Relaxed structures: P63/mcm Ti5Si3(10-10) on Im-3m V(110)

1 cell of Ti5Si3(10-10) on 6 of V(110), with [0001] along [1-1-1]; the film is strained by +1.1% and −1.9% in the plane and +0.6% along its normal. The learned potential PET-MAD placed the film on the substrate, for up to three pairs of terminations. DFT then relaxed up to 6 Å on each side of the interface, with the rest of the substrate held and the rest of the film rigid, and the same atoms of each slab alone.

The interface (12 Si, 20 Ti and 36 V atoms), relaxed in r2SCAN+rVV10:
68
Lattice="-5.1596 0 0 0 -7.2968 0 0 0 38.4" pbc="T T F"
V -4.297 -6.093 7.349
V -1.717 -6.093 7.349
V -5.157 -3.66 7.349
V -2.577 -3.66 7.349
V -3.437 -1.228 7.349
V -0.857 -1.228 7.349
V -3.439 -4.874 9.314
V -0.859 -4.874 9.314
V -4.299 -2.441 9.314
V -1.719 -2.441 9.314
V -5.159 -0.009 9.314
V -2.579 -0.009 9.314
V -4.3 -6.082 11.448
V -1.721 -6.082 11.448
V -2.58 -3.65 11.448
V -0.001 -3.65 11.448
V -3.44 -1.218 11.448
V -0.861 -1.218 11.448
V -2.579 -7.296 13.533
V -0.863 -4.864 13.532
V -3.451 -4.846 13.511
V -5.151 -0.017 13.511
V -4.301 -2.432 13.556
V -1.721 -2.432 13.555
V -1.723 -6.081 15.548
V -4.303 -6.08 15.583
V -0.005 -3.639 15.615
V -3.441 -1.225 15.616
V -2.595 -3.628 15.662
V -0.851 -1.236 15.662
V -2.542 -7.199 17.535
V -0.906 -4.966 17.534
V -4.306 -2.434 17.744
V -3.46 -4.814 17.751
V -5.15 -0.053 17.751
V -1.726 -2.434 17.851
Si -0.248 -3.799 19.559
Si -3.206 -1.067 19.559
Ti -1.728 -6.081 19.884
Ti -4.308 -6.082 19.983
Ti -2.884 -3.451 20.281
Ti -0.572 -1.415 20.279
Si -0.488 -6.867 22.066
Si -2.968 -5.296 22.067
Ti -0.412 -4.189 22.078
Ti -3.045 -0.678 22.078
Ti -3.021 -3.361 23.712
Ti -0.436 -1.506 23.712
Ti -4.309 -6.082 24.186
Ti -1.729 -6.082 24.218
Si -0.439 -3.857 24.607
Si -3.018 -1.011 24.607
Si -3.018 -4.66 26.005
Si -0.439 -0.208 26.005
Ti -4.308 -2.433 26.396
Ti -1.729 -2.433 26.397
Ti -3.021 -7.008 26.905
Ti -0.441 -5.156 26.905
Ti -3.019 -4.343 28.507
Si -0.439 -3.22 28.544
Si -3.018 -1.646 28.543
Ti -0.438 -0.525 28.507
Ti -3.015 -7.027 30.218
Ti -0.438 -5.132 30.225
Ti -4.309 -2.429 30.675
Ti -1.732 -2.433 30.674
Si -3.023 -4.63 31.062
Si -0.442 -0.233 31.062

The strained slab of P63/mcm Ti5Si3(10-10) alone (12 Si and 20 Ti atoms), relaxed in r2SCAN+rVV10:
32
Lattice="-5.1596 0 0 0 -7.2968 0 0 0 25.6" pbc="T T F"
Si -0.447 -3.868 7.026
Si -3.027 -0.996 7.026
Ti -4.317 -6.081 7.4
Ti -1.738 -6.08 7.398
Ti -3.027 -3.363 7.919
Ti -0.448 -1.5 7.918
Si -0.449 -6.867 9.54
Si -3.026 -5.294 9.54
Ti -0.447 -4.199 9.584
Ti -3.029 -0.666 9.584
Ti -3.028 -3.369 11.199
Ti -0.448 -1.497 11.198
Ti -4.318 -6.081 11.689
Ti -1.738 -6.081 11.69
Si -0.448 -3.856 12.103
Si -3.028 -1.01 12.103
Si -3.028 -4.659 13.5
Si -0.449 -0.207 13.5
Ti -4.317 -2.432 13.891
Ti -1.738 -2.432 13.892
Ti -3.03 -7.007 14.4
Ti -0.45 -5.155 14.4
Ti -3.029 -4.342 16.002
Si -0.449 -3.22 16.04
Si -3.028 -1.645 16.038
Ti -0.448 -0.524 16.002
Ti -3.025 -7.026 17.714
Ti -0.448 -5.131 17.72
Ti -4.319 -2.428 18.17
Ti -1.741 -2.432 18.17
Si -3.032 -4.629 18.558
Si -0.451 -0.232 18.558

The interface (12 Si, 20 Ti and 36 V atoms), relaxed in r2SCAN+rVV10:
68
Lattice="-5.1596 0 0 0 -7.2968 0 0 0 38.4" pbc="T T F"
V -4.297 -6.093 7.466
V -1.717 -6.093 7.466
V -5.157 -3.66 7.466
V -2.577 -3.66 7.466
V -3.437 -1.228 7.466
V -0.857 -1.228 7.466
V -3.439 -4.874 9.431
V -0.859 -4.874 9.431
V -4.299 -2.441 9.431
V -1.719 -2.441 9.431
V -5.159 -0.009 9.431
V -2.579 -0.009 9.431
V -4.3 -6.082 11.566
V -1.721 -6.082 11.566
V -2.58 -3.65 11.566
V -0.001 -3.65 11.566
V -3.44 -1.218 11.566
V -0.861 -1.218 11.566
V -2.578 -7.289 13.638
V 0 -7.283 13.624
V -3.423 -4.87 13.636
V -0.85 -4.859 13.675
V -4.28 -2.429 13.656
V -1.708 -2.427 13.672
V -4.316 -6.088 15.705
V -0.865 -1.267 15.739
V -3.433 -1.22 15.747
V -1.733 -6.108 15.754
V -2.576 -3.654 15.762
V -0.013 -3.676 15.753
V -4.292 -2.669 17.725
V -2.754 -0.075 17.749
V -3.43 -4.973 17.788
V -0.139 -0.124 17.756
V -0.88 -4.897 17.866
V -1.686 -2.433 18.066
Ti -4.132 -1.353 19.809
Ti -1.637 -6.556 19.867
Si -4.223 -6.161 19.958
Ti -2.812 -3.916 20.188
Ti -0.25 -3.861 20.204
Si -1.578 -1.68 20.495
Si -1.519 -5.282 22.049
Si -4.076 -2.526 22.05
Ti -0.247 -0.265 22.282
Ti -2.832 -0.239 22.314
Ti -4.101 -4.904 22.755
Ti -1.517 -2.961 22.909
Si -4.127 -6.754 24.472
Ti -1.541 -5.669 24.521
Ti -4.114 -2.103 24.516
Si -1.529 -1.002 24.482
Ti -4.117 -4.803 26.128
Ti -1.537 -2.946 26.128
Ti -2.826 -0.226 26.625
Ti -0.248 -0.227 26.626
Si -1.534 -5.305 27.031
Si -4.116 -2.446 27.031
Si -4.118 -6.11 28.408
Si -1.537 -1.641 28.409
Ti -2.826 -3.876 28.808
Ti -0.246 -3.874 28.818
Ti -1.538 -6.587 29.364
Ti -4.118 -1.164 29.367
Ti -4.123 -5.698 30.846
Ti -1.531 -2.049 30.847
Si -1.549 -4.647 30.969
Si -4.104 -3.1 30.969

The strained slab of P63/mcm Ti5Si3(10-10) alone (12 Si and 20 Ti atoms), relaxed in r2SCAN+rVV10:
32
Lattice="-5.1596 0 0 0 -7.2968 0 0 0 25.6" pbc="T T F"
Ti -1.557 -6.505 7.211
Ti -4.138 -1.251 7.21
Ti -0.267 -3.877 7.649
Ti -2.847 -3.879 7.651
Si -4.138 -6.109 7.861
Si -1.558 -1.648 7.863
Si -1.555 -5.283 9.426
Si -4.136 -2.473 9.426
Ti -2.847 -0.229 9.716
Ti -0.267 -0.231 9.716
Ti -4.135 -4.821 10.282
Ti -1.556 -2.935 10.284
Si -4.137 -6.753 11.895
Ti -1.557 -5.677 11.911
Ti -4.137 -2.078 11.911
Si -1.557 -1.002 11.895
Ti -4.138 -4.806 13.535
Ti -1.558 -2.949 13.535
Ti -2.847 -0.229 14.032
Ti -0.268 -0.23 14.033
Si -1.554 -5.308 14.438
Si -4.137 -2.448 14.438
Si -4.139 -6.113 15.815
Si -1.557 -1.643 15.816
Ti -2.847 -3.879 16.216
Ti -0.267 -3.877 16.225
Ti -1.559 -6.589 16.771
Ti -4.138 -1.166 16.774
Ti -4.144 -5.701 18.253
Ti -1.551 -2.052 18.254
Si -1.569 -4.65 18.376
Si -4.124 -3.103 18.376

The interface (12 Si, 20 Ti and 36 V atoms), relaxed in r2SCAN+rVV10:
68
Lattice="-5.1596 0 0 0 -7.2968 0 0 0 38.4" pbc="T T F"
V -4.297 -6.093 7.434
V -1.717 -6.093 7.434
V -5.157 -3.66 7.434
V -2.577 -3.66 7.434
V -3.437 -1.228 7.434
V -0.857 -1.228 7.434
V -3.439 -4.874 9.4
V -0.859 -4.874 9.4
V -4.299 -2.441 9.4
V -1.719 -2.441 9.4
V -5.159 -0.009 9.4
V -2.579 -0.009 9.4
V -4.3 -6.082 11.534
V -1.721 -6.082 11.534
V -2.58 -3.65 11.534
V -0.001 -3.65 11.534
V -3.44 -1.218 11.534
V -0.861 -1.218 11.534
V -2.57 -7.292 13.602
V -3.438 -4.863 13.594
V -4.306 -2.433 13.603
V -1.719 -2.426 13.607
V -5.157 -0.002 13.606
V -0.858 -4.863 13.657
V -4.306 -6.064 15.708
V -1.707 -6.068 15.698
V -2.564 -3.655 15.708
V -0.004 -3.652 15.698
V -3.436 -1.212 15.679
V -0.855 -1.212 15.738
V -2.615 -7.258 17.542
V -4.25 -2.454 17.544
V -3.433 -4.856 17.803
V -0.853 -4.857 17.821
V -1.686 -2.329 18.002
V -0.019 -0.088 18.002
Si -4.685 -5.7 19.808
Si -2.177 -4.014 19.808
Ti -2.081 -6.69 19.904
Ti -4.782 -3.024 19.905
Ti -2.15 -2.135 21.499
Ti -4.714 -0.282 21.499
Ti -3.431 -4.856 21.954
Ti -0.851 -4.857 21.964
Si -2.146 -7.083 22.405
Si -4.718 -2.631 22.405
Si -4.715 -6.275 23.779
Si -2.144 -3.438 23.779
Ti -3.431 -1.209 24.192
Ti -0.851 -1.208 24.185
Ti -2.136 -5.788 24.695
Ti -4.725 -3.925 24.695
Ti -4.721 -6.641 26.324
Ti -2.14 -3.074 26.324
Si -4.72 -1.982 26.324
Si -2.141 -0.435 26.324
Ti -2.14 -5.795 27.926
Ti -4.721 -3.922 27.923
Ti -3.43 -1.211 28.499
Ti -0.851 -1.208 28.497
Si -4.717 -6.26 28.808
Si -2.139 -3.455 28.807
Si -4.722 -2.626 30.35
Si -2.14 -7.09 30.356
Ti -3.431 -4.855 30.581
Ti -0.851 -4.857 30.578
Ti -2.143 -2.22 31.014
Ti -4.721 -0.199 31.013

The strained slab of P63/mcm Ti5Si3(10-10) alone (12 Si and 20 Ti atoms), relaxed in r2SCAN+rVV10:
32
Lattice="-5.1596 0 0 0 -7.2968 0 0 0 25.6" pbc="T T F"
Si -4.749 -5.619 7.188
Si -2.112 -4.097 7.188
Ti -2.155 -6.692 7.322
Ti -4.707 -3.022 7.322
Ti -2.137 -2.148 8.823
Ti -4.723 -0.272 8.822
Ti -3.43 -4.858 9.337
Ti -0.85 -4.858 9.357
Si -2.143 -7.094 9.773
Si -4.716 -2.622 9.773
Si -4.715 -6.282 11.144
Si -2.146 -3.434 11.145
Ti -3.43 -1.21 11.552
Ti -0.85 -1.21 11.55
Ti -2.139 -5.779 12.072
Ti -4.722 -3.938 12.071
Ti -4.72 -6.642 13.687
Ti -2.139 -3.075 13.688
Si -4.719 -1.983 13.687
Si -2.14 -0.436 13.687
Ti -2.139 -5.797 15.29
Ti -4.72 -3.923 15.287
Ti -3.429 -1.212 15.862
Ti -0.85 -1.209 15.86
Si -4.716 -6.261 16.171
Si -2.138 -3.457 16.171
Si -2.139 -7.091 17.719
Si -4.721 -2.628 17.713
Ti -3.43 -4.857 17.944
Ti -0.85 -4.859 17.942
Ti -2.142 -2.221 18.377
Ti -4.72 -0.2 18.377
